Relaxed structures from a DFT study of Ru on W's site beside a vacancy of Se in free-standing monolayer 2H-WSe2

They can include metastable forms and reference structures, such as a clean host or a free molecule. Learned potentials proposed many of the starting structures, and made any amorphous part.

A slab (RuSe71W35, charge -2), relaxed in r2SCAN+rVV10:
107
Lattice="19.7951 0 0 -9.8975 17.143 0 0 0 19" pbc="T T F"
Se 8.085 16.071 7.724
Se -1.645 4.779 7.845
Se 0.029 1.701 7.934
Se 6.614 1.921 7.931
Se 9.914 1.914 7.947
Se 13.221 1.909 7.924
Se 16.572 1.902 7.903
Se 3.331 1.951 7.858
Se 1.655 4.742 7.889
Se 4.965 4.779 7.927
Se 14.863 4.752 7.935
Se -3.301 7.617 7.936
Se -0.001 7.641 7.903
Se 3.293 7.605 7.928
Se 6.603 7.62 7.947
Se -4.955 10.481 7.943
Se -1.662 10.483 7.929
Se 1.636 10.477 7.927
Se 4.927 10.451 7.931
Se 8.247 10.469 7.932
Se 11.55 10.48 7.944
Se -6.607 13.347 7.92
Se -3.307 13.339 7.934
Se -0.016 13.333 7.931
Se 3.266 13.317 7.916
Se 6.541 13.276 7.892
Se 9.895 13.338 7.905
Se -8.226 16.222 7.872
Se -4.923 16.19 7.871
Se -1.648 16.199 7.932
Se 1.634 16.19 7.929
Se 4.901 16.172 7.894
Se 8.261 4.766 7.952
Se 11.563 4.762 7.955
Se 9.908 7.618 7.956
Se 13.205 7.617 7.95
Ru 9.7 16.795 9.374
W 3.381 0.081 9.525
W 1.612 2.822 9.487
W -1.452 2.923 9.466
W -0.022 5.717 9.541
W 8.178 14.293 9.521
W 6.619 17.074 9.509
W 9.898 0.003 9.601
W 13.19 0 9.581
W 14.897 2.839 9.57
W 4.944 2.878 9.575
W 8.259 2.859 9.609
W 11.578 2.85 9.609
W -3.258 5.69 9.581
W 3.284 5.695 9.582
W 6.602 5.718 9.608
W 9.909 5.713 9.619
W 13.221 5.71 9.611
W -4.942 8.573 9.608
W -1.644 8.575 9.586
W 1.643 8.57 9.584
W 4.933 8.558 9.602
W 8.251 8.578 9.61
W 11.557 8.577 9.614
W -3.305 11.435 9.6
W -0.013 11.428 9.594
W 3.283 11.423 9.592
W 6.579 11.406 9.588
W 9.889 11.443 9.586
W -6.603 11.451 9.601
W -4.964 14.312 9.581
W -1.656 14.294 9.595
W 1.637 14.281 9.592
W 4.919 14.267 9.565
W -8.246 14.356 9.553
W -3.314 17.14 9.582
Se 16.7 1.891 11.131
Se -8.326 16.387 11.105
Se 3.219 1.942 11.209
Se -1.569 4.7 11.245
Se 1.581 4.685 11.202
Se 14.897 4.728 11.247
Se 0.001 7.597 11.234
Se 6.578 13.33 11.227
Se -6.636 13.394 11.244
Se 9.879 13.394 11.203
Se -4.974 16.216 11.25
Se 4.962 16.189 11.21
Se 8.221 16.18 11.193
Se 6.581 1.907 11.252
Se 9.914 1.904 11.269
Se 13.258 1.895 11.255
Se 4.933 4.761 11.256
Se 8.25 4.76 11.276
Se 11.572 4.754 11.274
Se -3.277 7.595 11.252
Se 3.274 7.589 11.254
Se 6.593 7.623 11.269
Se 9.904 7.625 11.276
Se 13.213 7.617 11.275
Se -4.954 10.49 11.266
Se -1.657 10.472 11.26
Se 1.638 10.469 11.255
Se 4.93 10.466 11.259
Se 8.246 10.495 11.26
Se 11.539 10.504 11.261
Se -0.012 13.334 11.258
Se 3.289 13.33 11.252
Se -3.32 13.352 11.251
Se -1.664 16.201 11.256
Se 1.653 16.189 11.256

A slab (RuSe71W35, charge -2, net moment 2 μB), relaxed in r2SCAN+rVV10:
107
Lattice="19.7951 0 0 -9.8975 17.143 0 0 0 19" pbc="T T F"
Se 0.005 1.769 7.808
Se 3.281 1.936 7.844
Se 16.525 1.927 7.847
Se -1.651 4.763 7.822
Se 1.655 4.768 7.817
Se 8.163 16.136 7.762
Se -8.197 16.169 7.797
Se 6.595 1.915 7.892
Se 9.897 1.915 7.912
Se 13.201 1.914 7.891
Se 4.951 4.768 7.892
Se 8.248 4.763 7.919
Se 11.549 4.762 7.92
Se 14.849 4.763 7.894
Se -3.3 7.613 7.891
Se -0.002 7.642 7.862
Se 3.297 7.614 7.889
Se 6.597 7.618 7.91
Se 9.898 7.617 7.917
Se 13.197 7.617 7.911
Se -4.947 10.471 7.902
Se -1.653 10.484 7.889
Se 1.647 10.482 7.889
Se 4.941 10.468 7.9
Se 8.243 10.47 7.898
Se 11.55 10.473 7.901
Se -6.58 13.322 7.863
Se -3.293 13.334 7.889
Se -0.004 13.338 7.893
Se 3.282 13.33 7.886
Se 6.568 13.311 7.862
Se 9.897 13.327 7.854
Se -4.925 16.189 7.85
Se -1.647 16.198 7.899
Se 1.64 16.197 7.898
Se 4.919 16.186 7.856
Ru 9.847 16.956 9.305
W -1.504 2.876 9.434
W 1.522 2.882 9.43
W 3.328 0.029 9.486
W 6.584 0.004 9.547
W 13.203 0.004 9.546
W 16.489 0.005 9.482
W 4.925 2.861 9.535
W 14.874 2.854 9.534
W -3.268 5.694 9.539
W 0.004 5.711 9.493
W 3.27 5.696 9.537
W -1.648 8.573 9.543
W 1.643 8.571 9.543
W 9.895 11.444 9.545
W -8.235 14.3 9.495
W -4.952 14.295 9.537
W 4.939 14.287 9.534
W 8.224 14.296 9.49
W 9.896 0.008 9.566
W 8.237 2.853 9.574
W 11.558 2.851 9.573
W 6.589 5.716 9.571
W 9.898 5.715 9.582
W 13.21 5.714 9.571
W -4.939 8.565 9.565
W 4.936 8.564 9.564
W 8.245 8.575 9.572
W 11.549 8.575 9.573
W -6.597 11.444 9.554
W -3.297 11.434 9.557
W -0.003 11.432 9.554
W 3.292 11.432 9.555
W 6.593 11.435 9.553
W -1.652 14.288 9.557
W 1.644 14.287 9.556
Se 3.154 1.931 11.132
Se 16.648 1.918 11.125
Se -8.313 16.298 11.077
Se 8.288 16.265 11.1
Se 6.557 1.903 11.219
Se 9.898 1.906 11.234
Se 13.239 1.902 11.218
Se -1.57 4.693 11.178
Se 1.576 4.696 11.178
Se 14.884 4.744 11.21
Se 4.915 4.75 11.21
Se 8.237 4.758 11.236
Se 11.56 4.758 11.236
Se -3.276 7.593 11.211
Se -0.001 7.594 11.187
Se 3.273 7.593 11.21
Se 6.587 7.621 11.232
Se 9.897 7.627 11.238
Se 13.207 7.62 11.233
Se -4.949 10.483 11.219
Se -1.65 10.471 11.216
Se 1.645 10.47 11.214
Se 4.943 10.48 11.218
Se 8.248 10.498 11.218
Se 11.543 10.499 11.217
Se -3.311 13.344 11.213
Se -0.004 13.335 11.22
Se 3.302 13.341 11.213
Se -6.617 13.373 11.198
Se 6.606 13.363 11.194
Se 9.894 13.386 11.167
Se -4.98 16.206 11.194
Se -1.665 16.197 11.218
Se 1.659 16.195 11.218
Se 4.977 16.203 11.183

A slab (RuSe71W35, charge -2, net moment 2 μB), relaxed in HSE06:
107
Lattice="19.7233 0 0 -9.8616 17.0809 0 0 0 19" pbc="T T F"
Se 8.096 16.052 7.742
Se -1.641 4.756 7.841
Se 1.661 4.797 7.801
Se -4.854 16.099 7.822
Se 0.018 1.756 7.86
Se 3.234 1.913 7.905
Se 6.568 1.902 7.91
Se 9.864 1.905 7.928
Se 13.155 1.904 7.907
Se 16.465 1.902 7.859
Se 4.932 4.743 7.909
Se 8.218 4.744 7.937
Se 11.511 4.746 7.935
Se 14.8 4.741 7.911
Se -3.288 7.589 7.91
Se 0 7.629 7.877
Se 3.293 7.594 7.911
Se 6.577 7.588 7.926
Se 9.866 7.588 7.935
Se 13.153 7.59 7.93
Se -4.929 10.437 7.921
Se -1.644 10.448 7.906
Se 1.644 10.447 7.904
Se 4.924 10.425 7.913
Se 8.219 10.43 7.915
Se 11.512 10.439 7.922
Se 6.538 13.247 7.879
Se -6.561 13.287 7.899
Se -3.274 13.278 7.912
Se 0.001 13.286 7.91
Se 3.27 13.276 7.901
Se 9.866 13.286 7.88
Se -8.18 16.145 7.856
Se -1.626 16.135 7.916
Se 1.637 16.133 7.91
Se 4.894 16.121 7.877
Ru 9.714 16.834 9.342
W -1.508 2.863 9.441
W 1.463 2.978 9.437
W 14.823 2.837 9.547
W 0.029 5.71 9.504
W 4.917 14.225 9.546
W 8.178 14.249 9.503
W -8.213 14.275 9.525
W -6.442 17.025 9.504
W 6.585 17.052 9.491
W 9.872 0.002 9.58
W 13.148 0.001 9.56
W 8.209 2.838 9.587
W 11.519 2.842 9.586
W 4.91 2.854 9.551
W -3.258 5.675 9.554
W 3.261 5.68 9.555
W 6.564 5.694 9.586
W 9.866 5.692 9.596
W 13.166 5.689 9.586
W -4.921 8.539 9.582
W -1.639 8.548 9.559
W 1.64 8.549 9.558
W 4.928 8.537 9.58
W 8.218 8.542 9.588
W 11.51 8.544 9.59
W -6.569 11.4 9.575
W -3.281 11.386 9.575
W 0.002 11.389 9.57
W 3.283 11.387 9.57
W 6.567 11.378 9.567
W 9.859 11.401 9.563
W -1.635 14.233 9.573
W 1.643 14.234 9.571
W -4.914 14.254 9.556
W -3.291 17.068 9.562
Se 3.112 1.917 11.096
Se 16.589 1.897 11.131
Se 8.232 16.168 11.134
Se -8.281 16.288 11.067
Se 6.534 1.891 11.228
Se 9.865 1.897 11.244
Se 13.194 1.893 11.228
Se -1.554 4.682 11.182
Se 1.577 4.721 11.225
Se 4.897 4.726 11.225
Se 8.208 4.738 11.246
Se 11.522 4.739 11.248
Se 14.836 4.72 11.221
Se -3.262 7.566 11.223
Se 0.001 7.576 11.2
Se 3.269 7.573 11.221
Se 6.567 7.591 11.246
Se 13.162 7.59 11.245
Se -4.928 10.446 11.237
Se -1.638 10.434 11.231
Se 1.643 10.434 11.229
Se 4.926 10.438 11.235
Se 8.222 10.456 11.233
Se 11.503 10.463 11.233
Se -6.592 13.332 11.21
Se -3.289 13.289 11.227
Se 0.003 13.284 11.235
Se 3.291 13.288 11.227
Se 6.576 13.299 11.203
Se 9.854 13.342 11.182
Se -1.642 16.135 11.23
Se 1.657 16.132 11.234
Se 4.955 16.139 11.189
Se 9.864 7.596 11.25
Se -4.906 16.123 11.258

A slab (RuSe71W35), relaxed in HSE06:
107
Lattice="19.7233 0 0 -9.8616 17.0809 0 0 0 19" pbc="T T F"
Se 0 1.796 7.761
Se -1.654 4.735 7.819
Se 1.654 4.738 7.817
Se -8.179 16.111 7.794
Se 8.176 16.11 7.794
Se 3.255 1.921 7.862
Se 6.568 1.906 7.898
Se 9.861 1.906 7.919
Se 13.154 1.906 7.899
Se 16.468 1.92 7.863
Se 4.934 4.741 7.895
Se 8.217 4.743 7.921
Se 11.506 4.743 7.921
Se 14.789 4.74 7.896
Se -3.292 7.579 7.889
Se 0 7.61 7.856
Se 3.292 7.58 7.889
Se 6.575 7.585 7.909
Se 9.862 7.583 7.917
Se 13.147 7.584 7.909
Se -4.93 10.428 7.898
Se -1.646 10.442 7.887
Se 1.645 10.442 7.887
Se 4.929 10.429 7.898
Se 8.215 10.427 7.896
Se 11.507 10.427 7.896
Se -6.558 13.27 7.868
Se -3.281 13.284 7.89
Se -0.001 13.29 7.896
Se 3.279 13.284 7.89
Se 6.556 13.27 7.869
Se 9.861 13.271 7.852
Se -4.914 16.133 7.868
Se -1.64 16.14 7.902
Se 1.638 16.14 7.903
Se 4.911 16.133 7.868
Ru 9.861 16.983 9.315
W -1.476 2.864 9.437
W 1.477 2.866 9.435
W 3.269 0.003 9.495
W 16.451 0.002 9.496
W 4.903 2.848 9.543
W 14.82 2.847 9.544
W -3.263 5.664 9.538
W 0 5.68 9.484
W 3.263 5.665 9.538
W -1.641 8.534 9.537
W 1.641 8.534 9.537
W 9.861 11.395 9.543
W -4.935 14.239 9.537
W 4.933 14.239 9.538
W -8.216 14.257 9.492
W 8.215 14.257 9.493
W 6.564 0.006 9.553
W 9.861 0.003 9.57
W 13.158 0.006 9.554
W 8.204 2.843 9.577
W 11.518 2.843 9.578
W 6.563 5.691 9.572
W 9.861 5.69 9.583
W 13.16 5.69 9.573
W -4.925 8.531 9.562
W 4.925 8.531 9.562
W 8.216 8.54 9.571
W 11.507 8.539 9.571
W -6.576 11.391 9.551
W -3.287 11.387 9.553
W -0.001 11.386 9.55
W 3.286 11.387 9.553
W 6.576 11.391 9.551
W -1.646 14.237 9.558
W 1.645 14.237 9.558
Se 3.132 1.919 11.129
Se 16.59 1.918 11.13
Se -8.304 16.233 11.076
Se 8.303 16.232 11.076
Se 6.532 1.895 11.223
Se 9.861 1.898 11.235
Se 13.19 1.895 11.224
Se -1.558 4.674 11.173
Se 1.558 4.675 11.173
Se 4.897 4.729 11.216
Se 8.206 4.741 11.239
Se 11.517 4.741 11.239
Se 14.826 4.729 11.216
Se -3.265 7.563 11.205
Se 0 7.559 11.178
Se 3.264 7.563 11.205
Se 6.564 7.591 11.231
Se 9.862 7.595 11.236
Se 13.159 7.591 11.231
Se -4.931 10.44 11.215
Se -1.643 10.427 11.207
Se 1.641 10.427 11.207
Se 4.93 10.44 11.215
Se 8.221 10.455 11.217
Se 11.502 10.455 11.216
Se -6.596 13.316 11.19
Se -3.299 13.29 11.211
Se -0.001 13.283 11.216
Se 3.297 13.29 11.211
Se 6.595 13.316 11.19
Se 9.862 13.329 11.168
Se -4.966 16.145 11.189
Se -1.657 16.134 11.221
Se 1.654 16.134 11.221
Se 4.963 16.145 11.19

A slab (RuSe71W35, charge -1, net moment 1 μB), relaxed in HSE06:
107
Lattice="19.7233 0 0 -9.8616 17.0809 0 0 0 19" pbc="T T F"
Se 0.019 1.755 7.828
Se 3.31 1.927 7.839
Se -1.642 4.739 7.826
Se 1.661 4.731 7.836
Se 8.112 16.061 7.758
Se -8.202 16.154 7.84
Se 6.586 1.91 7.899
Se 9.87 1.905 7.917
Se 13.158 1.901 7.895
Se 16.465 1.897 7.853
Se 8.228 4.749 7.922
Se 11.514 4.746 7.922
Se 14.8 4.739 7.899
Se 4.948 4.754 7.897
Se -3.287 7.581 7.901
Se 0.003 7.599 7.874
Se 3.291 7.579 7.898
Se 6.581 7.593 7.917
Se 9.869 7.591 7.925
Se 13.153 7.59 7.917
Se -4.933 10.436 7.911
Se -1.648 10.437 7.899
Se 1.64 10.434 7.899
Se 4.922 10.421 7.907
Se 8.219 10.434 7.907
Se 11.508 10.44 7.912
Se -6.571 13.289 7.884
Se -3.286 13.283 7.901
Se -0.006 13.282 7.902
Se 3.267 13.271 7.893
Se 6.539 13.25 7.876
Se 9.863 13.289 7.876
Se -4.905 16.13 7.858
Se -1.637 16.135 7.901
Se 1.632 16.13 7.901
Se 4.893 16.116 7.87
Ru 9.729 16.897 9.338
W 1.575 2.826 9.432
W -1.506 2.851 9.432
W 3.334 0.054 9.494
W 14.825 2.836 9.538
W 4.923 2.859 9.543
W -3.256 5.663 9.544
W 0.005 5.672 9.504
W 3.274 5.669 9.545
W -4.937 14.248 9.546
W 4.914 14.224 9.542
W -8.215 14.282 9.516
W 8.183 14.251 9.503
W 6.579 17.053 9.491
W 6.571 0 9.55
W 9.862 0.001 9.569
W 13.147 0 9.551
W 8.221 2.848 9.576
W 11.525 2.842 9.575
W 6.577 5.697 9.576
W 9.87 5.694 9.585
W 13.167 5.69 9.575
W -4.923 8.535 9.572
W -1.637 8.531 9.551
W 1.642 8.53 9.551
W 4.924 8.528 9.571
W 8.222 8.546 9.579
W 11.513 8.545 9.58
W -6.576 11.404 9.565
W -3.287 11.387 9.564
W -0.004 11.381 9.561
W 3.279 11.38 9.563
W 6.567 11.379 9.562
W 9.859 11.404 9.557
W -1.646 14.237 9.562
W 1.638 14.23 9.562
Se 16.583 1.895 11.126
Se 8.235 16.182 11.124
Se -8.299 16.291 11.069
Se 3.189 1.926 11.159
Se 6.551 1.897 11.218
Se 9.871 1.897 11.233
Se 13.194 1.891 11.219
Se -1.564 4.66 11.179
Se 1.584 4.654 11.168
Se 4.913 4.738 11.218
Se 8.218 4.743 11.24
Se 11.525 4.739 11.238
Se 14.833 4.719 11.213
Se -3.264 7.559 11.213
Se 0.003 7.551 11.193
Se 3.267 7.558 11.217
Se 6.571 7.593 11.237
Se 9.868 7.597 11.242
Se 13.163 7.589 11.237
Se -4.932 10.445 11.226
Se -1.644 10.425 11.22
Se 1.637 10.423 11.219
Se 4.923 10.432 11.226
Se 8.222 10.458 11.228
Se 11.503 10.462 11.226
Se -6.6 13.334 11.205
Se -3.3 13.294 11.216
Se -0.006 13.281 11.223
Se 3.285 13.283 11.219
Se 6.573 13.299 11.199
Se 9.856 13.345 11.178
Se -1.653 16.136 11.222
Se 1.649 16.13 11.222
Se 4.947 16.136 11.186
Se -4.953 16.152 11.2

A slab (RuSe71W35, charge -1, net moment 1 μB), relaxed in HSE06:
107
Lattice="19.7233 0 0 -9.8616 17.0809 0 0 0 19" pbc="T T F"
Se 0 1.752 7.798
Se 3.277 1.916 7.833
Se 16.447 1.916 7.834
Se -1.651 4.744 7.81
Se 1.651 4.743 7.81
Se -8.155 16.106 7.778
Se 8.152 16.104 7.776
Se 6.573 1.911 7.881
Se 9.862 1.91 7.901
Se 13.15 1.911 7.881
Se 4.935 4.75 7.88
Se 8.218 4.751 7.906
Se 11.505 4.751 7.906
Se 14.789 4.75 7.88
Se -3.289 7.585 7.881
Se 0 7.61 7.852
Se 3.289 7.585 7.881
Se 6.575 7.594 7.899
Se 9.862 7.593 7.907
Se 13.148 7.594 7.899
Se -4.927 10.433 7.89
Se -1.644 10.443 7.88
Se 1.644 10.443 7.88
Se 4.927 10.432 7.89
Se 8.216 10.438 7.89
Se 11.507 10.438 7.89
Se -6.554 13.273 7.861
Se -3.277 13.284 7.879
Se 0 13.289 7.885
Se 3.276 13.284 7.879
Se 6.553 13.272 7.861
Se 9.862 13.288 7.854
Se -4.904 16.13 7.851
Se -1.636 16.14 7.886
Se 1.636 16.14 7.886
Se 4.903 16.13 7.851
Ru 9.858 16.897 9.313
W -1.519 2.852 9.412
W 1.52 2.851 9.412
W 3.299 0.017 9.479
W 6.57 0.006 9.535
W 13.152 0.006 9.535
W 16.425 0.016 9.479
W 4.908 2.854 9.524
W 14.815 2.854 9.524
W -3.264 5.671 9.526
W 0 5.685 9.482
W 3.264 5.671 9.526
W -1.639 8.538 9.531
W 1.639 8.538 9.531
W -6.571 11.395 9.544
W -3.284 11.39 9.545
W 0 11.388 9.543
W 3.284 11.389 9.545
W 6.571 11.394 9.544
W 9.862 11.405 9.537
W -4.927 14.24 9.526
W -1.643 14.239 9.545
W 1.642 14.239 9.545
W 4.926 14.24 9.526
W -8.2 14.266 9.489
W 8.199 14.266 9.489
W 9.862 0.007 9.553
W 8.208 2.849 9.56
W 11.515 2.849 9.56
W 6.565 5.697 9.558
W 9.862 5.697 9.568
W 13.158 5.697 9.558
W -4.923 8.536 9.553
W 4.923 8.536 9.553
W 8.216 8.548 9.561
W 11.507 8.548 9.561
Se 3.154 1.919 11.121
Se 16.57 1.919 11.12
Se -8.27 16.231 11.079
Se 8.268 16.229 11.081
Se 6.537 1.9 11.203
Se 9.862 1.902 11.218
Se 13.187 1.9 11.203
Se -1.568 4.666 11.157
Se 1.568 4.665 11.156
Se 4.899 4.733 11.199
Se 8.207 4.746 11.222
Se 11.516 4.746 11.222
Se 14.824 4.733 11.199
Se -3.264 7.564 11.196
Se 0 7.56 11.173
Se 3.264 7.564 11.196
Se 6.565 7.595 11.219
Se 9.862 7.601 11.224
Se 13.159 7.595 11.219
Se -4.927 10.443 11.207
Se -1.641 10.43 11.201
Se 1.641 10.43 11.201
Se 4.927 10.442 11.207
Se 8.221 10.462 11.208
Se 11.502 10.462 11.207
Se -6.588 13.319 11.183
Se -3.293 13.294 11.2
Se 0 13.287 11.205
Se 3.293 13.293 11.2
Se 6.587 13.318 11.183
Se 9.862 13.344 11.157
Se -4.954 16.149 11.175
Se -1.653 16.139 11.205
Se 1.653 16.139 11.206
Se 4.954 16.149 11.175

A slab (RuSe71W35, charge -2), relaxed in HSE06:
107
Lattice="19.7233 0 0 -9.8616 17.0809 0 0 0 19" pbc="T T F"
Se 8.046 16.009 7.729
Se -1.64 4.768 7.841
Se 0.036 1.7 7.924
Se 6.596 1.916 7.932
Se 9.881 1.909 7.947
Se 13.174 1.904 7.923
Se 16.516 1.897 7.904
Se 3.332 1.95 7.853
Se 1.653 4.719 7.896
Se 14.81 4.739 7.934
Se 4.951 4.766 7.928
Se -3.289 7.592 7.938
Se -0.001 7.616 7.902
Se 3.283 7.576 7.929
Se 6.581 7.595 7.949
Se -4.939 10.447 7.946
Se -1.657 10.448 7.93
Se 1.63 10.439 7.928
Se 4.908 10.412 7.933
Se 8.218 10.432 7.934
Se 11.51 10.445 7.947
Se 6.512 13.224 7.892
Se -6.586 13.305 7.922
Se -3.296 13.294 7.936
Se -0.016 13.286 7.931
Se 3.252 13.268 7.916
Se 9.862 13.293 7.908
Se -4.903 16.136 7.875
Se -1.639 16.141 7.93
Se 1.627 16.132 7.929
Se 4.879 16.112 7.894
Se -8.207 16.178 7.884
Se 11.523 4.748 7.956
Se 8.235 4.753 7.953
Se 9.873 7.594 7.957
Se 13.157 7.593 7.952
Ru 9.645 16.747 9.366
W 3.37 0.094 9.519
W 1.623 2.792 9.484
W -1.439 2.918 9.456
W -0.026 5.701 9.535
W 8.145 14.231 9.517
W 6.59 17.01 9.506
W 6.568 0 9.579
W 9.863 0.004 9.598
W 13.141 0.002 9.577
W 11.538 2.842 9.605
W 14.843 2.832 9.564
W 4.934 2.873 9.572
W 8.234 2.852 9.606
W -3.247 5.67 9.577
W 3.277 5.676 9.58
W 6.582 5.701 9.606
W 9.876 5.696 9.616
W 13.174 5.693 9.608
W -4.925 8.545 9.606
W -1.637 8.546 9.583
W 1.638 8.537 9.582
W 4.915 8.526 9.6
W 8.223 8.549 9.608
W 11.516 8.549 9.613
W -6.58 11.416 9.601
W -3.293 11.397 9.598
W -0.013 11.388 9.592
W 3.27 11.382 9.589
W 6.554 11.364 9.585
W 9.855 11.404 9.585
W -1.65 14.245 9.592
W 1.63 14.23 9.589
W 4.898 14.214 9.562
W -8.219 14.31 9.553
W -4.947 14.263 9.578
Se 16.64 1.888 11.117
Se -8.307 16.349 11.088
Se 3.224 1.937 11.21
Se 6.563 1.902 11.244
Se 13.213 1.89 11.246
Se -1.56 4.683 11.238
Se 1.575 4.662 11.187
Se 14.844 4.712 11.24
Se -3.264 7.568 11.245
Se 0.001 7.569 11.228
Se 3.262 7.561 11.249
Se 1.631 10.43 11.248
Se -3.308 13.308 11.245
Se 3.275 13.282 11.246
Se 6.55 13.279 11.221
Se 9.842 13.349 11.198
Se -6.613 13.353 11.239
Se 1.647 16.131 11.249
Se 4.941 16.129 11.203
Se 8.188 16.115 11.176
Se -4.956 16.165 11.239
Se 9.882 1.899 11.262
Se 4.92 4.748 11.251
Se 8.224 4.746 11.27
Se 11.533 4.739 11.267
Se 6.571 7.598 11.264
Se 9.87 7.601 11.271
Se 13.166 7.592 11.271
Se -1.651 10.436 11.254
Se 4.911 10.427 11.253
Se -4.936 10.456 11.261
Se 8.217 10.459 11.254
Se 11.498 10.469 11.257
Se -0.013 13.287 11.252
Se -1.655 16.144 11.251

A slab (RuSe71W35, charge +2), relaxed in rev-vdW-DF2:
107
Lattice="19.8263 0 0 -9.9132 17.1701 0 0 0 19" pbc="T T F"
Se 0 1.891 7.755
Se 3.29 1.928 7.796
Se 16.536 1.927 7.797
Se -1.674 4.762 7.798
Se 1.673 4.762 7.797
Se 9.913 13.351 7.849
Se -8.283 16.221 7.818
Se -4.953 16.217 7.844
Se 4.953 16.217 7.845
Se 8.283 16.22 7.82
Se 6.605 1.918 7.861
Se 9.913 1.915 7.87
Se 13.222 1.918 7.862
Se 4.96 4.77 7.858
Se 8.263 4.772 7.875
Se 11.564 4.772 7.875
Se 14.866 4.769 7.859
Se -3.313 7.628 7.858
Se 0 7.626 7.85
Se 3.313 7.628 7.857
Se 6.613 7.63 7.874
Se 9.913 7.63 7.878
Se 13.213 7.63 7.874
Se -4.962 10.491 7.872
Se -1.655 10.489 7.864
Se 1.655 10.49 7.863
Se 4.962 10.491 7.872
Se 8.263 10.49 7.871
Se 11.564 10.489 7.871
Se -6.606 13.351 7.851
Se -3.303 13.352 7.859
Se 0 13.355 7.865
Se 3.303 13.352 7.86
Se 6.606 13.352 7.851
Se -1.652 16.222 7.864
Se 1.652 16.222 7.865
Ru 0.001 0.064 9.413
W -1.593 2.837 9.433
W 1.593 2.837 9.433
W 3.265 0.014 9.493
W 6.596 0.013 9.537
W 9.913 0.007 9.549
W 13.231 0.013 9.538
W 16.561 0.014 9.494
W 4.924 2.854 9.535
W 14.902 2.854 9.536
W -3.293 5.706 9.53
W 0 5.669 9.491
W 3.292 5.705 9.529
W -1.654 8.57 9.538
W 1.654 8.57 9.538
W -3.307 11.447 9.547
W 0 11.442 9.545
W 3.307 11.447 9.548
W 9.913 11.457 9.548
W -8.266 14.337 9.519
W -4.964 14.314 9.534
W -1.657 14.311 9.544
W 1.657 14.311 9.545
W 4.964 14.315 9.534
W 8.266 14.336 9.519
W 8.255 2.862 9.554
W 11.571 2.862 9.554
W 6.603 5.719 9.554
W 9.913 5.723 9.562
W 13.223 5.719 9.555
W 4.957 8.578 9.553
W 8.262 8.587 9.56
W 11.565 8.587 9.56
W 14.87 8.578 9.553
W 6.618 11.456 9.55
W 13.208 11.455 9.55
Se -8.337 16.32 11.139
Se 8.338 16.32 11.139
Se 3.2 1.908 11.169
Se 6.581 1.91 11.224
Se 9.913 1.909 11.237
Se 13.245 1.91 11.225
Se 16.627 1.908 11.17
Se -1.607 4.683 11.17
Se 1.607 4.682 11.169
Se 4.936 4.76 11.221
Se 8.255 4.766 11.24
Se 11.571 4.766 11.241
Se 14.89 4.76 11.222
Se -3.293 7.61 11.224
Se 0 7.582 11.198
Se 3.293 7.61 11.223
Se 6.605 7.628 11.24
Se 9.913 7.632 11.245
Se 13.221 7.628 11.24
Se -4.96 10.496 11.231
Se -1.651 10.481 11.224
Se 1.651 10.481 11.224
Se 4.96 10.496 11.231
Se 8.264 10.503 11.238
Se 11.563 10.503 11.238
Se -6.622 13.384 11.219
Se -3.313 13.362 11.225
Se 0 13.355 11.225
Se 3.313 13.362 11.225
Se 6.621 13.384 11.22
Se 9.913 13.388 11.211
Se -4.995 16.234 11.199
Se -1.663 16.222 11.223
Se 1.663 16.222 11.224
Se 4.995 16.234 11.2

A slab (RuSe71W35, charge +1, net moment 1 μB), relaxed in rev-vdW-DF2:
107
Lattice="19.8263 0 0 -9.9132 17.1701 0 0 0 19" pbc="T T F"
Se -0.002 1.856 7.749
Se 3.284 1.929 7.821
Se 16.541 1.929 7.821
Se -1.667 4.763 7.803
Se 1.666 4.762 7.803
Se 0 7.635 7.848
Se 9.913 13.346 7.841
Se -8.252 16.208 7.792
Se -4.946 16.218 7.845
Se 4.947 16.218 7.845
Se 8.252 16.208 7.793
Se 6.604 1.918 7.869
Se 9.913 1.917 7.885
Se 13.222 1.919 7.87
Se 4.959 4.769 7.868
Se 8.261 4.772 7.888
Se 11.564 4.772 7.888
Se 14.866 4.769 7.869
Se -3.311 7.626 7.866
Se 3.31 7.626 7.866
Se 6.611 7.629 7.882
Se 9.913 7.628 7.888
Se 13.215 7.629 7.882
Se -4.959 10.488 7.876
Se -1.655 10.493 7.867
Se 1.654 10.493 7.867
Se 4.959 10.488 7.876
Se 8.26 10.487 7.875
Se 11.565 10.487 7.874
Se -6.6 13.347 7.85
Se 6.599 13.347 7.85
Se -3.3 13.353 7.865
Se 0 13.358 7.871
Se 3.3 13.354 7.865
Se -1.65 16.224 7.872
Se 1.65 16.224 7.872
W -1.547 2.857 9.44
W 1.545 2.856 9.439
Ru 9.914 17.158 9.362
W 3.277 0.01 9.493
W 6.597 0.01 9.544
W 13.229 0.01 9.544
W 16.549 0.011 9.494
W 4.928 2.86 9.539
W 14.898 2.86 9.54
W -3.287 5.702 9.537
W 0 5.687 9.494
W 3.286 5.702 9.536
W -1.653 8.575 9.54
W 1.652 8.576 9.54
W 0 11.445 9.549
W 9.913 11.457 9.546
W -8.264 14.337 9.505
W -4.963 14.315 9.535
W 4.963 14.316 9.535
W 8.263 14.336 9.506
W 9.913 0.006 9.559
W 8.251 2.862 9.565
W 11.575 2.862 9.565
W 6.6 5.721 9.564
W 9.913 5.723 9.572
W 13.225 5.721 9.564
W -4.954 8.579 9.559
W 4.954 8.578 9.559
W 8.26 8.587 9.566
W 11.566 8.587 9.566
W -3.306 11.448 9.551
W 3.305 11.448 9.551
W -6.615 11.455 9.551
W 6.614 11.455 9.551
W -1.656 14.313 9.551
W 1.655 14.313 9.551
Se -8.341 16.323 11.119
Se 8.343 16.322 11.119
Se 3.178 1.917 11.161
Se 6.574 1.908 11.233
Se 9.913 1.91 11.244
Se 13.251 1.908 11.233
Se 16.647 1.918 11.162
Se -1.593 4.693 11.185
Se 1.593 4.692 11.184
Se 4.93 4.758 11.23
Se 8.252 4.767 11.249
Se 11.573 4.767 11.249
Se 14.895 4.758 11.23
Se -3.289 7.608 11.227
Se 0 7.591 11.201
Se 3.288 7.608 11.226
Se 6.602 7.63 11.247
Se 13.223 7.63 11.246
Se -4.959 10.497 11.234
Se -1.651 10.483 11.227
Se 1.651 10.483 11.228
Se 4.958 10.497 11.234
Se 8.264 10.507 11.238
Se 11.562 10.507 11.238
Se -6.627 13.388 11.214
Se -3.314 13.363 11.228
Se 0 13.356 11.23
Se 3.314 13.363 11.227
Se 6.627 13.388 11.215
Se 9.913 13.395 11.199
Se -4.992 16.234 11.203
Se -1.664 16.222 11.232
Se 1.663 16.222 11.232
Se 4.992 16.234 11.203
Se 9.913 7.634 11.251
